Relaxed crystal structures

Nb2O3F3 (R-3m), relaxed in r2SCAN+rVV10:
{"group": "R-3m", "cell": {"a": 5.6, "c": 13.706}, "sites": [["Nb", "6c", 0, 0, 0.2364], ["O", "9d", 0.5, 0, 0.5], ["F", "9e", 0.5, 0, 0]]}

Nb2O3F3 (P-3m1), relaxed in r2SCAN+rVV10:
{"group": "P-3m1", "cell": {"a": 7.695, "c": 7.921}, "sites": [["Nb", "6i", 0.4891, 0.5109, 0.2374], ["O", "6i", 0.212, 0.788, 0.249], ["F", "6i", 0.7825, 0.2175, 0.2552], ["O", "3e", 0.5, 0, 0], ["F", "3f", 0.5, 0, 0.5]]}

Nb2O3F3 (I213), relaxed in r2SCAN+rVV10:
{"group": "I2_13", "cell": {"a": 7.919}, "sites": [["Nb", "8a", 0.0129, 0.0129, 0.0129], ["O", "12b", 0.0008, 0, 0.25], ["F", "12b", 0.5058, 0, 0.25]]}

Nb7O12F9 (R3), relaxed in r2SCAN+rVV10:
{"group": "R3", "cell": {"a": 14.673, "c": 6.835}, "sites": [["Nb", "3a", 0, 0, 0.038], ["Nb", "9b", 0.2445, 0.1997, 0.3124], ["Nb", "9b", 0.753, 0.8011, 0.677], ["O", "9b", 0.1202, 0.0992, 0.1652], ["O", "9b", 0.3492, 0.2789, 0.5182], ["O", "9b", 0.8348, 0.6613, 0.1658], ["O", "9b", 0.3096, 0.0495, 0.8332], ["F", "9b", 0.5988, 0.4762, 0.8252], ["F", "9b", 0.0672, 0.8636, 0.506], ["F", "9b", 0.5543, 0.2377, 0.1605]]}

Nb3O5F4 (C2/m), relaxed in r2SCAN+rVV10:
{"group": "C2/m", "cell": {"a": 9.749, "b": 5.536, "c": 6.799, "beta": 90.64}, "sites": [["Nb", "2a", 0, 0, 0], ["Nb", "4i", 0.6459, 0, 0.3207], ["O", "8j", 0.0877, 0.2484, 0.1612], ["O", "2d", 0.5, 0, 0.5], ["F", "4i", 0.8378, 0, 0.1824], ["F", "4f", 0.25, 0.25, 0.5]]}

Nb3O5F4 (P1), relaxed in r2SCAN+rVV10:
{"group": "P1", "cell": {"a": 5.548, "b": 5.598, "c": 6.786, "alpha": 91, "beta": 90.26, "gamma": 119.64}, "sites": [["Nb", "1a", 0.968, 0.971, 0.996], ["Nb", "1a", 0.7116, 0.3566, 0.3188], ["Nb", "1a", 0.3258, 0.6828, 0.6764], ["F", "1a", 0.3301, 0.1748, 0.1715], ["O", "1a", 0.0003, 0.5018, 0.5041], ["O", "1a", 0.684, 0.8264, 0.8095], ["O", "1a", 0.8304, 0.1669, 0.1557], ["F", "1a", 0.4838, 0.4832, 0.4928], ["O", "1a", 0.1983, 0.8516, 0.8417], ["O", "1a", 0.834, 0.6671, 0.1627], ["F", "1a", 0.4977, -0.0037, 0.488], ["F", "1a", 0.178, 0.3405, 0.8358]]}

Nb5O8F7 (C2/m), relaxed in r2SCAN+rVV10:
{"group": "C2/m", "cell": {"a": 9.712, "b": 5.559, "c": 11.768, "beta": 105.73}, "sites": [["Nb", "2a", 0, 0, 0], ["Nb", "4i", 0.4188, 0, 0.1901], ["Nb", "4i", 0.7855, 0, 0.404], ["O", "8j", 0.9392, 0.2483, 0.0934], ["O", "4i", 0.6076, 0, 0.2913], ["O", "4f", 0.25, 0.25, 0.5], ["F", "4i", 0.1968, 0, 0.1165], ["F", "8j", 0.361, 0.2485, 0.3049], ["F", "2c", 0, 0, 0.5]]}

Nb2O3F3 (Cm), relaxed in r2SCAN+rVV10:
{"group": "Cm", "cell": {"a": 9.586, "b": 11.769, "c": 5.577, "beta": 125.39}, "sites": [["Nb", "4b", 0, 0.1165, 0], ["Nb", "4b", 0.0233, 0.3772, 0.5243], ["O", "2a", 0.0085, 0, 0.2496], ["O", "2a", 0.0605, 0, 0.8343], ["O", "2a", 0.4876, 0, 0.2718], ["O", "2a", 0.5335, 0, 0.7573], ["O", "4b", 0.2633, 0.3643, 0.7222], ["F", "4b", 0.0396, 0.2518, 0.797], ["F", "4b", 0.2637, 0.148, 0.3176], ["F", "4b", 0.4887, 0.25, 0.2446]]}

Nb2O3F3 (C2/c), relaxed in r2SCAN+rVV10:
{"group": "C2/c", "cell": {"a": 7.918, "b": 7.908, "c": 7.92, "beta": 90.04}, "sites": [["Nb", "8f", 0.0135, 0.7628, 0.0134], ["O", "4a", 0, 0, 0], ["F", "4b", 0, 0.5, 0], ["F", "4c", 0.25, 0.25, 0], ["O", "4d", 0.25, 0.25, 0.5], ["O", "4e", 0, 0.7518, 0.25], ["F", "4e", 0, 0.2539, 0.25]]}
